Relaxed crystal structures

CaAg4Al (Cmmm), relaxed in r2SCAN:
{"group": "Cmmm", "cell": {"a": 5.691, "b": 9.227, "c": 4.582}, "sites": [["Ca", "2a", 0, 0, 0], ["Ag", "4f", 0.25, 0.25, 0.5], ["Ag", "4i", 0, 0.3443, 0], ["Al", "2c", 0.5, 0, 0.5]]}

CaNiGa4 (Cmcm), relaxed in LDA:
{"group": "Cmcm", "cell": {"a": 4.016, "b": 15.09, "c": 6.411}, "sites": [["Ca", "4c", 0, 0.378, 0.25], ["Ni", "4c", 0, 0.7225, 0.25], ["Ga", "4a", 0, 0, 0], ["Ga", "4c", 0, 0.5701, 0.25], ["Ga", "8f", 0, 0.1864, 0.0506]]}

CaMg4Zn (P63/mmc), relaxed in r2SCAN:
{"group": "P6_3/mmc", "cell": {"a": 9.805, "c": 10.142}, "sites": [["Ca", "6h", 0.2017, 0.4034, 0.25], ["Mg", "12k", 0.1559, 0.3118, 0.5839], ["Mg", "6h", 0.5612, 0.1224, 0.25], ["Mg", "4f", "1/3", "2/3", -0.0032], ["Mg", "2b", 0, 0, 0.25], ["Zn", "6g", 0.5, 0, 0]]}

CaCeAg4 (Imm2), relaxed in r2SCAN:
{"group": "Imm2", "cell": {"a": 4.751, "b": 7.324, "c": 8.107}, "sites": [["Ca", "2a", 0, 0, 0], ["Ce", "2b", 0, 0.5, 0.0869], ["Ag", "4d", 0, 0.199, 0.3789], ["Ag", "4d", 0, 0.299, 0.707]]}

CaHoCd4 (P6/mmm), relaxed in r2SCAN:
{"group": "P6/mmm", "cell": {"a": 4.907, "c": 7.215}, "sites": [["Ca", "1a", 0, 0, 0], ["Ho", "1b", 0, 0, 0.5], ["Cd", "4h", "1/3", "2/3", 0.2765]]}

CaHoCd4 (Immm), relaxed in r2SCAN:
{"group": "Immm", "cell": {"a": 4.896, "b": 7.134, "c": 8.487}, "sites": [["Ca", "2a", 0, 0, 0], ["Ho", "2d", 0.5, 0, 0.5], ["Cd", "8l", 0, 0.2398, 0.3328]]}

SrCaCd4 (Imm2), relaxed in r2SCAN:
{"group": "Imm2", "cell": {"a": 5.018, "b": 7.876, "c": 8.384}, "sites": [["Ca", "2a", 0, 0, 0], ["Sr", "2b", 0, 0.5, 0.09], ["Cd", "4d", 0, 0.1958, 0.3751], ["Cd", "4d", 0, 0.3045, 0.7045]]}

CaLaCd4 (Imm2), relaxed in r2SCAN:
{"group": "Imm2", "cell": {"a": 4.979, "b": 7.696, "c": 8.408}, "sites": [["Ca", "2a", 0, 0, 0], ["La", "2b", 0, 0.5, 0.0652], ["Cd", "4d", 0, 0.2009, 0.3631], ["Cd", "4d", 0, 0.2886, 0.6944]]}
